Relaxed structures: amorphous Bi58Ta19Ti5Te18 oxide

A learned potential made each cell by melting and quenching, and DFT then relaxed it at 0 K.

A cell of the glass, with its volume free (Bi21O65Ta7Te6Ti2), relaxed in r2SCAN+rVV10:
101
Lattice="11.6984 0 0 0 11.6984 0 0 0 11.6984" pbc="T T T"
Te 0.824 7.58 0.021
Bi 6.861 10.858 0.05
O 5.597 1.021 0.109
O 8.644 0.613 0.264
O 1.649 5.025 0.281
O 3.636 2.999 0.377
Bi 5.035 6.815 0.387
Bi 11.081 11.038 0.397
O 8.258 3.312 0.67
Bi 5.841 3.023 0.793
Ta 0.213 3.759 0.907
O 10.75 2.162 1.077
Bi 2.861 1.136 1.346
Bi 8.942 8.091 1.312
O 6.796 8.164 1.262
Ta 8.97 1.9 1.771
O 8.587 5.773 1.756
O 1.49 2.665 1.986
O 0.392 9.35 2.003
O 7.131 1.565 2.385
O 11.344 4.691 2.484
O 5.614 10.782 2.544
O 9.769 0.22 2.73
O 4.497 1.77 2.783
O 1.342 0.13 2.949
O 8.298 9.691 3.002
O 9.334 2.948 3.39
Bi 6.316 8.878 3.405
Te 1.424 9.974 3.428
Ta 5.818 0.699 3.531
Bi 9.478 5.09 3.607
O 3.53 5.895 3.79
Bi 0.205 1.908 3.92
Te 1.411 5.796 4.07
Te 9.261 10.971 4.306
Te 5.971 4.253 4.417
O 6.013 6.441 4.479
O 7.582 0.133 4.64
O 1.27 4.036 4.704
O 4.087 8.568 4.742
O 0.066 10.14 4.68
O 11.281 6.436 4.787
O 5.919 2.257 4.958
O 4.843 11.59 5.06
O 10.262 0.843 5.231
O 7.622 4.409 5.248
Te 4.246 6.625 5.398
O 1.342 1.343 5.695
O 2.088 6.542 5.736
O 9.019 7.778 5.739
O 4.778 4.553 5.843
O 6.4 9.276 5.883
Bi 8.675 2.24 6.138
O 2.522 10.403 6.137
Ta 4.323 9.9 6.211
Ti 5.152 1.307 6.478
Ta 10.67 7.127 6.5
Bi 0.63 11.226 6.745
Bi 1.877 3.129 6.915
O 9.892 3.8 6.873
Bi 7.268 7.595 6.916
O 3.766 2.081 7.2
O 11.615 8.507 7.198
O 0.166 5.691 7.344
O 6.594 1.68 7.514
O 5.099 11.259 7.5
O 4.284 8.678 7.629
Bi 7.467 11.059 7.611
O 9.212 0.779 7.83
O 9.554 6.547 8.043
Bi 1.806 6.66 8.212
O 0.428 2.188 8.279
O 7.953 8.976 8.43
Bi 10.433 4.595 8.732
O 1.794 11.475 8.706
O 2.258 4.66 8.879
Bi 6.228 4.938 9.458
Bi 4.978 1.086 9.624
Bi 9.771 8.451 9.647
O 7.341 0.013 9.718
Bi 3.663 9.178 9.747
Ta 1.11 1.151 9.769
O 2.878 2.127 9.807
O 8.382 4.545 9.777
Bi 9.013 1.503 9.88
O 0.498 6.848 9.972
O 10.9 0.429 10.115
O 6.01 3.029 10.257
O 5.213 7.822 10.287
O 4.861 10.669 10.53
Ta 2.674 3.984 10.695
O 4.169 5.211 10.668
O 0.859 2.949 10.879
O 0.131 9.217 11.001
O 9.108 6.96 11.074
O 9.064 9.653 11.397
O 1.367 0.256 11.526
O 6.663 5.519 11.462
O 10.478 4.634 11.582
Ti 8.72 5.111 11.627
O 2.643 7.97 11.619

A cell of the glass, with its volume free (Bi21O65Ta7Te7Ti), relaxed in r2SCAN+rVV10:
101
Lattice="11.799 0 0 0 11.799 0 0 0 11.799" pbc="T T T"
O 1.309 3.775 0.094
Bi 7.079 4.747 0.234
O 10.727 8.124 0.303
O 9.812 11.298 0.647
O 4.867 8.821 0.747
O 8.426 6.549 0.767
Bi 0.69 1.902 0.947
O 7.953 1.854 0.963
Bi 0.621 6.585 1.117
O 7.096 10.545 1.24
O 3.445 6.706 1.291
O 4.558 3.297 1.549
Bi 4.159 0.973 1.603
Ta 3.201 8.931 1.783
Bi 7.251 8.418 2.143
O 3.083 10.75 2.097
Ta 4.151 4.979 2.209
O 1.339 8.445 2.23
Bi 8.2 0.249 2.276
O 2.131 4.955 2.439
O 5.859 5.936 2.381
Bi 11.335 9.72 2.487
O 11.548 3.453 2.554
O 10.916 6.746 2.698
O 2.085 2.205 2.83
O 9.158 9.052 2.978
O 6.145 0.607 3.061
O 0.202 11.73 3.212
O 3.979 8.421 3.406
O 8.097 6.724 3.573
Te 1.212 3.723 3.671
O 4.292 4.773 4.083
Ta 9.836 7.38 4.076
O 6.599 9.328 4.129
Bi 8.99 3.841 4.502
Bi 6.133 6.288 4.516
O 11.172 8.814 4.51
Bi 4.701 10.184 4.472
Te 1.41 0.461 4.559
O 7.934 1.873 4.632
Te 6.059 1.767 4.735
O 0.51 2.041 5.033
O 7.085 4.515 5.086
O 10.252 5.869 5.175
Bi 8.154 10.497 5.648
O 6.142 0.127 5.742
O 8.681 8.128 5.808
O 0.657 11.342 6.009
O 4.032 9.167 6.185
O 9.728 3.655 6.458
Bi 0.52 9.075 6.475
Bi 4.173 4.073 6.615
O 2.868 2.466 6.695
O 5.749 2.646 6.663
O 0.635 4.525 6.729
O 10.304 9.888 6.936
Ta 10.69 5.251 7.037
O 11.613 7.025 7.25
O 7.005 9.63 7.207
O 8.819 0.177 7.326
Bi 0.957 2.465 7.54
O 6.506 6.991 7.526
Te 8.175 7.907 7.643
O 8.923 6.062 7.671
Te 10.53 11.464 7.985
Bi 4.765 9.072 8.091
Bi 6.199 0.91 8.25
Bi 1.699 6.344 8.444
Bi 7.037 4.834 8.515
O 0.499 10.014 8.523
O 2.678 8.311 8.581
O 4.645 11.245 8.578
O 4.658 4.638 8.703
O 10.837 4.636 8.911
O 1.892 0.996 9.097
O 1.534 3.867 9.271
O 4.575 1.831 9.45
O 9.84 10.857 9.64
O 0.569 7.434 9.901
Ta 3.347 0.417 10.029
Ta 1.393 9.207 10.015
O 7.153 0.162 10.163
O 2.935 10.362 10.195
O 7.443 3.314 10.258
O 7.253 6.007 10.269
Bi 3.556 3.768 10.437
Ta 11.73 4.086 10.528
O 2.71 5.874 10.53
Bi 8.641 1.577 10.778
O 10.988 2.454 10.893
Te 9.424 7.093 11.073
O 8.592 8.906 11.117
Bi 6.212 10.277 11.132
O 0.253 10.124 11.24
Te 4.032 7.079 11.272
Ti 10.171 10.047 11.271
O 4.825 0.018 11.604
O 10.842 5.404 11.594
O 2.45 8.317 11.632
O 2.636 1.281 11.727
O 4.94 5.265 11.774

A cell of the glass, with its volume free (Bi21O65Ta7Te6Ti2), relaxed in r2SCAN+rVV10:
101
Lattice="11.7917 0 0 0 11.7917 0 0 0 11.7917" pbc="T T T"
O 2.855 4.691 0.104
O 11.301 9.379 0.088
Bi 9.107 8.883 0.188
O 3.4 7.585 0.277
O 4.463 1.058 0.515
O 6.898 4.433 0.77
O 6.601 11.086 0.959
Bi 5.142 8.432 1.064
Bi 0.764 7.841 1.193
O 0.756 5.556 1.451
O 10.465 7.633 1.686
Bi 3.489 11.753 1.996
O 4.765 4.089 2.065
Bi 3.179 5.597 2.135
O 5.37 6.641 2.174
O 7.922 1.565 2.311
O 7.969 6.546 2.33
Ta 6.605 5.177 2.511
Bi 9.968 5.734 2.479
Ti 6.899 0.135 2.595
O 2.395 1.631 2.664
O 4.061 8.978 2.941
O 5.158 0.491 3.186
O 8.185 4.189 3.264
O 2.172 4.357 3.827
O 0.913 6.928 3.768
O 7.68 11.016 3.928
Te 1.102 2.014 4.015
Bi 8.814 2.408 4.126
O 0.393 0.334 4.418
Bi 4.945 2.722 4.437
O 5.841 4.873 4.388
O 10.114 6.416 4.525
O 3.423 6.491 4.751
Ta 4.266 8.624 4.782
O 6.999 1.905 4.99
Te 1.645 5.763 5.02
Te 10.969 8.216 4.995
O 5.207 10.131 5.302
O 2.428 1.911 5.382
O 5.574 7.409 5.561
O 2.655 9.061 5.56
Bi 8.173 6.24 5.801
O 9.206 8.408 5.808
Bi 6.863 11.417 5.875
O 8.978 4.138 5.956
O 5.063 1.046 6.2
O 11.614 3.189 6.159
O 4.389 3.773 6.299
Ta 4.842 5.709 6.268
Te 3.242 0.175 6.403
O 0.11 7.293 6.368
O 11.485 9.754 6.396
Bi 11.307 0.12 6.672
O 9.101 11.082 7.224
Te 10.206 3.616 7.308
O 9.465 1.909 7.399
O 3.451 6.088 7.401
O 1.568 11.308 7.382
O 6.294 5.463 7.453
Bi 1.478 8.969 7.476
O 3.216 1.53 7.79
O 8.901 6.498 7.792
Bi 9.161 9.004 7.938
O 6.921 9.111 7.891
Bi 2.056 3.633 7.975
Bi 5.237 2.556 8.095
O 4.067 10.838 8.128
O 0.765 2.221 8.941
O 11.488 8.79 9.035
O 11.123 11.762 9.012
O 4.394 8.21 9.05
Bi 8.894 0.452 9.197
O 3.813 3.7 9.218
Bi 7.253 6.106 9.423
Ta 5.786 9.41 9.362
O 1.217 4.896 9.608
Bi 10.981 6.523 9.554
Te 3.159 11.565 9.674
O 4.87 1.145 9.765
O 8.018 4.15 9.772
O 1.834 10.018 9.781
O 6.8 11.119 9.805
Bi 3.38 6.568 10.031
Ta 11.69 10.331 10.264
O 9.582 10.378 10.367
Ti 0.061 1.617 10.462
O 10.049 1.922 10.523
O 9.254 7.375 10.534
O 5.252 5.691 10.657
O 6.611 8.504 10.735
O 4.464 10.541 10.729
O 0.745 6.893 11.058
Ta 5.984 0.383 11.213
O 7.218 1.75 11.17
O 10.687 4.895 11.169
O 0.63 0.052 11.267
Ta 0.811 4.691 11.509
Bi 8.753 3.402 11.594
Bi 4.87 3.737 11.57
O 0.65 2.83 11.74

A cell of the glass, with its volume free (Bi20O63Ta6Te7Ti2), relaxed in r2SCAN+rVV10:
98
Lattice="11.4272 0 0 0 11.4272 0 0 0 11.4272" pbc="T T T"
O 4.108 8.748 0.032
Ta 2.464 9.866 0.001
Bi 8.676 6.72 0.149
O 0.842 11.015 0.07
O 9.429 1.911 0.272
O 10.164 8.267 0.35
O 6.827 4.995 0.448
Bi 4.963 6.764 0.379
O 6.817 7.918 0.5
O 9.851 4.716 0.893
O 3.821 2.731 0.973
O 0.742 3.279 1.009
Bi 10.061 10.236 1.066
O 1.73 8.438 1.189
O 2.541 5.714 1.284
Te 0.891 6.769 1.297
Te 6.423 9.957 1.491
O 3.135 10.866 1.501
Bi 1.617 1.236 1.882
O 6.246 0.45 2.001
O 8.109 9.856 2.285
O 8.875 6.548 2.434
O 4.899 6.754 2.527
O 11.296 0.473 2.927
Bi 6.78 4.969 2.968
Te 10.168 5.24 3.028
O 10.715 9.263 2.952
Bi 8.297 1.62 3.172
O 6.467 2.869 3.154
Bi 3.443 9.027 3.327
O 1.511 6.896 3.357
O 8.779 4.027 3.457
Bi 4.982 1.111 3.641
Bi 3.303 5.653 3.638
O 2.322 1.98 3.801
O 1.896 10.243 4.09
Ti 0.159 10.498 4.198
O 4.934 10.327 4.261
Bi 9.269 8.421 4.396
O 6.919 0.792 4.602
O 10.259 6.338 4.637
O 5.377 5.026 4.898
O 9.304 10.667 4.91
Bi 0.671 2.584 4.952
O 3.26 7.598 5.049
O 9.193 1.978 5.252
O 1.991 4.429 5.371
O 11.204 8.891 5.356
O 0.149 0.444 5.642
Bi 0.964 7.169 5.62
O 7.758 5.494 6.013
Bi 6.298 10.358 5.988
O 5.719 7.549 6.221
Ta 9.727 0.454 6.284
O 5.298 0.854 6.378
Bi 6.9 2.405 6.454
Te 5.945 5.724 6.574
O 10.658 4.2 6.887
O 1.473 2.483 7.012
O 3.548 5.895 7.035
O 8.755 7.99 7.041
Ta 2.774 4.207 7.1
Ti 3.906 8.037 7.078
O 7.945 0.707 7.246
O 4.229 3.061 7.231
O 2.067 8.307 7.338
O 4.558 9.841 7.264
O 10.136 10.313 7.549
Bi 9.2 5.822 7.676
Bi 3.757 0.907 7.931
O 10.465 1.542 7.89
Ta 11.396 3.192 8.255
O 11.209 7.153 8.253
O 7.493 9.963 8.542
O 7.155 3.003 8.646
O 1.614 4.382 8.639
Te 9.164 9.071 8.594
O 4.354 7.654 8.756
Te 1.449 7.28 9.106
O 5.521 0.534 9.185
O 7.485 5.69 9.288
Bi 0.244 11.39 9.355
Bi 5.274 9.567 9.524
Bi 7.744 0.801 9.577
O 10.214 4.083 9.58
O 3.519 2.134 9.903
O 4.747 4.675 9.938
O 3.295 10.71 9.93
O 0.437 2.185 10.028
O 1.224 8.954 9.952
O 9.764 10.826 10.046
Ta 6.507 4.242 10.081
O 0.821 6.279 10.831
O 6.301 2.428 11.037
Bi 2.561 3.987 11.022
Te 4.707 1.412 11.229
O 6.884 10.594 11.213
Ta 10.577 3.244 11.318

A cell of the glass, with its volume free (Bi21O65Ta7Te6Ti2), relaxed in r2SCAN+rVV10:
101
Lattice="11.7692 0 0 0 11.7692 0 0 0 11.7692" pbc="T T T"
Bi 6.357 0.492 0.444
O 1.882 5.61 0.35
O 11.339 1.249 0.489
O 6.711 4.455 0.623
O 10.603 5.825 0.567
O 4.42 5.577 0.659
O 8.616 0.02 0.782
Ti 6.198 6.282 0.946
O 4.048 11.511 1.061
Bi 2.327 1.116 1.158
O 0.41 7.918 1.155
O 9.196 2.731 1.326
Bi 8.768 9.422 1.315
O 6.365 10.385 1.495
Te 9.94 1.065 1.713
Ta 4.561 9.733 1.774
Ta 0.713 9.912 1.762
Bi 2.763 6.673 2.046
O 5.173 7.743 2.004
O 10.601 10.414 1.952
O 2.639 9.314 2.1
O 6.332 1.576 2.224
Ta 10.982 6.606 2.19
Bi 5.75 3.572 2.434
O 7.153 6.295 2.495
O 1.228 11.558 2.549
O 3.029 2.252 2.727
O 9.696 7.845 2.651
O 0.851 6.072 3.091
Bi 1.467 3.744 3.177
O 3.257 4.912 3.284
O 10.133 5.132 3.311
O 7.679 3.703 3.506
O 0.406 9.074 3.658
O 4.87 9.694 3.661
O 8.209 9.975 3.76
Bi 6.03 7.679 3.977
Te 8.508 5.221 4.238
Te 6.914 11.178 4.39
O 3.898 7.221 4.515
O 5.708 5.374 4.666
Bi 10.817 10.409 4.651
Bi 2.388 9.095 4.812
O 1.433 3.764 5.238
O 8.172 0.514 5.306
Te 3.98 5.499 5.401
O 9.005 4.102 5.725
Bi 7.181 2.475 5.85
O 10.251 8.908 5.955
O 6.549 10.13 5.953
O 0.884 10.41 5.974
O 1.71 7.339 6.051
O 1.345 1.362 6.415
O 3.44 10.479 6.439
Te 11.677 6.831 6.6
O 5.449 1.202 6.65
Bi 8.36 8.38 6.75
Ti 1.174 3.239 6.933
O 4.637 6.46 6.988
O 5.484 3.655 7.058
Ta 1.939 11.566 7.138
O 0.273 5.071 7.306
Bi 5.228 10.991 7.591
O 8.258 2.431 7.75
O 9.262 6.611 7.655
O 2.741 3.183 7.814
O 11.449 2.619 7.943
Bi 9.768 4.141 7.975
Ta 4.535 2.377 8.14
O 3.448 0.651 8.154
O 0.147 7.648 8.262
Bi 5.968 5.431 8.511
Bi 2.871 7.269 8.492
O 8.989 9.304 8.542
O 6.872 7.695 8.844
O 1.24 11.089 8.82
O 4.297 9.116 8.923
Bi 7.9 0.94 9.225
O 5.674 1.429 9.323
O 4.627 3.937 9.539
Bi 10.825 9.964 9.509
O 10.164 0.321 9.57
O 8.128 4.928 9.735
O 2.103 5.491 9.65
Bi 8.792 7.228 9.787
O 4.577 6.57 9.868
Bi 11.674 1.752 10.01
O 10.232 3.323 10.22
Ta 5.674 8.575 10.206
O 6.531 10.17 10.24
O 1.974 8.32 10.276
Bi 2.733 10.272 10.471
O 7.772 2.332 10.847
Ta 3.417 4.791 10.904
Bi 0.502 6.746 10.923
O 9.869 8.994 11.172
Te 8.711 3.895 11.439
O 2.972 3.137 11.5
O 6.879 7.434 11.472
O 4.403 8.967 11.673
O 0.985 10.464 11.73

A cell of the glass, with its volume free (Bi21O65Ta7Te6Ti2), relaxed in r2SCAN+rVV10:
101
Lattice="11.6809 0 0 0 11.6809 0 0 0 11.6809" pbc="T T T"
Bi 5.383 10.456 0.079
O 10.671 4.114 0.481
O 7.347 7.961 0.565
O 1.104 0.481 0.728
Te 6.594 1.91 0.886
Ti 9.541 2.859 0.851
O 2.923 9.826 0.861
Bi 10.71 11.575 0.908
O 5.218 3.22 0.985
Bi 1.268 4.993 1.076
Bi 7.938 5.628 1.12
O 9.694 9.119 1.23
O 7.496 10.707 1.24
Bi 4.691 6.857 1.498
Te 11.237 8.222 1.835
Ta 2.219 11.174 1.941
O 3.731 0.584 1.988
O 3.3 5.078 2.033
O 8.28 3.657 2.122
Te 7.675 9.067 2.094
O 0.384 9.957 2.129
O 10.358 1.928 2.19
O 9.764 6.486 2.275
O 5.672 8.968 2.315
O 1.17 3.238 2.472
O 6.406 6.026 2.466
Bi 3.716 3.033 2.559
O 0.898 6.254 3.045
O 0.717 0.607 3.495
O 3.589 7.584 3.52
Ta 11.644 2.386 3.695
O 10.974 8.164 3.724
O 2.461 10.357 3.743
O 7.579 1.363 3.799
O 10.631 4.252 3.908
O 5.402 3.488 3.972
Ta 10.523 6.145 4.06
Bi 4.468 9.522 4.183
O 9.791 10.858 4.18
Bi 8.251 3.367 4.366
Ta 2.164 6.621 4.43
Bi 0.359 10.446 4.648
O 9.919 1.944 4.836
Bi 5.686 1.123 5.125
O 3.15 5.193 5.128
Ta 8.678 0.261 5.153
O 9.101 6.325 5.175
O 0.89 2.772 5.327
O 6.975 11.013 5.37
Ti 4.802 4.331 5.461
O 0.306 6.196 5.499
O 2.152 7.973 5.712
O 6.059 5.437 6.08
O 5.037 8.792 6.166
O 7.283 1.959 6.262
O 4.411 2.873 6.396
O 0.867 11.476 6.536
O 4.147 0.034 6.658
Bi 11.42 3.934 6.81
O 8.93 4.069 6.755
O 9.364 0.078 6.905
Bi 2.692 1.615 7.176
Bi 7.857 5.97 7.172
Bi 0.209 7.679 7.248
Bi 4.035 7.178 7.275
Bi 5.194 10.255 7.845
O 10.946 2.141 8.009
O 10.473 6.225 8.147
Bi 11.155 11.611 8.099
Bi 8.351 2.629 8.205
O 1.439 3.928 8.304
O 10.435 9.285 8.342
O 1.763 6.817 8.408
O 3.54 8.948 8.398
O 5.892 7.403 8.467
O 7.06 4.377 8.625
O 3.999 5.231 8.911
O 4.059 2.009 8.971
O 1.677 0.932 9.286
O 9.878 3.953 9.405
Ta 2.21 5.238 9.595
O 8.296 7.359 9.624
Bi 5.484 4.132 10.033
Te 10.157 5.846 10.021
O 3.884 11.053 9.994
Bi 11.638 2.781 10.088
Te 9.833 9.216 10.141
O 6.648 9.68 10.124
Ta 6.532 7.757 10.184
O 0.269 5.297 10.27
Te 3.213 1.118 10.399
O 10.983 7.75 10.515
Bi 2.619 8.707 10.477
O 11.199 10.419 10.734
O 2.354 3.883 10.989
O 2.512 6.578 11.049
O 4.668 8.336 11.034
O 5.785 1.006 11.129
O 6.041 5.983 11.077
O 10.056 1.554 11.198
O 7.696 2.947 11.428
